Relaxed crystal structures

Nd5Sb3 (P63/mcm), relaxed in r2SCAN+rVV10:
{"group": "P6_3/mcm", "cell": {"a": 9.299, "c": 6.479}, "sites": [["Nd", "4d", "1/3", "2/3", 0], ["Nd", "6g", 0.2513, 0, 0.25], ["Sb", "6g", 0.6149, 0, 0.25]]}

Nd2SbTe3 (Pccm), relaxed in r2SCAN+rVV10:
{"group": "Pccm", "cell": {"a": 6.209, "b": 9.332, "c": 6.244}, "sites": [["Sb", "2e", 0, 0, 0.25], ["Te", "2f", 0.5, 0, 0.25], ["Nd", "4q", 0.2464, 0.2738, 0], ["Te", "4q", 0.2517, 0.6272, 0]]}

NdPtSb (P63mc), relaxed in r2SCAN+rVV10:
{"group": "P6_3mc", "cell": {"a": 4.529, "c": 8.107}, "sites": [["Nd", "2a", 0, 0, 0], ["Pt", "2b", "1/3", "2/3", 0.2887], ["Sb", "2b", "1/3", "2/3", 0.739]]}

Nd2Sb3Te (P4mm), relaxed in r2SCAN+rVV10:
{"group": "P4mm", "cell": {"a": 4.322, "c": 9.444}, "sites": [["Sb", "2c", 0.5, 0, 0], ["Nd", "1a", 0, 0, 0.2755], ["Nd", "1b", 0.5, 0.5, 0.7275], ["Te", "1a", 0, 0, 0.6232], ["Sb", "1b", 0.5, 0.5, 0.3719]]}

Nd2Sb (I4/mmm), relaxed in r2SCAN+rVV10:
{"group": "I4/mmm", "cell": {"a": 4.539, "c": 17.727}, "sites": [["Nd", "4c", 0, 0.5, 0], ["Nd", "4e", 0, 0, 0.3208], ["Sb", "4e", 0, 0, 0.1386]]}

Nd2SbTe3 (P42/nmc), relaxed in r2SCAN+rVV10:
{"group": "P4_2/nmc", "origin": 1, "cell": {"a": 4.405, "c": 18.634}, "sites": [["Sb", "2a", 0, 0, 0], ["Te", "2b", 0, 0, 0.5], ["Nd", "4d", 0, 0.5, 0.1369], ["Te", "4d", 0, 0.5, 0.3137]]}

Nd2SbTe3 (P21/m), relaxed in r2SCAN+rVV10:
{"group": "P2_1/m", "cell": {"a": 8.824, "b": 4.398, "c": 9.324, "beta": 90.01}, "sites": [["Nd", "2e", 0.1236, 0.25, 0.2244], ["Nd", "2e", 0.6262, 0.25, 0.2281], ["Sb", "2e", 0.8845, 0.25, 0.5002], ["Te", "2e", 0.1264, 0.25, 0.8738], ["Te", "2e", 0.3652, 0.25, 0.4999], ["Te", "2e", 0.6233, 0.25, 0.8719]]}

Nd2SbTe3 (P4mm), relaxed in r2SCAN+rVV10:
{"group": "P4mm", "cell": {"a": 8.816, "c": 9.311}, "sites": [["Sb", "4e", 0.2414, 0, 0], ["Te", "4f", 0.2383, 0.5, 0.001], ["Nd", "1a", 0, 0, 0.2774], ["Nd", "1b", 0.5, 0.5, 0.2687], ["Nd", "2c", 0.5, 0, 0.275], ["Nd", "4d", 0.2489, 0.2489, 0.727], ["Te", "1a", 0, 0, 0.6266], ["Te", "1b", 0.5, 0.5, 0.6297], ["Te", "2c", 0.5, 0, 0.6279], ["Te", "4d", 0.2514, 0.2514, 0.3733]]}
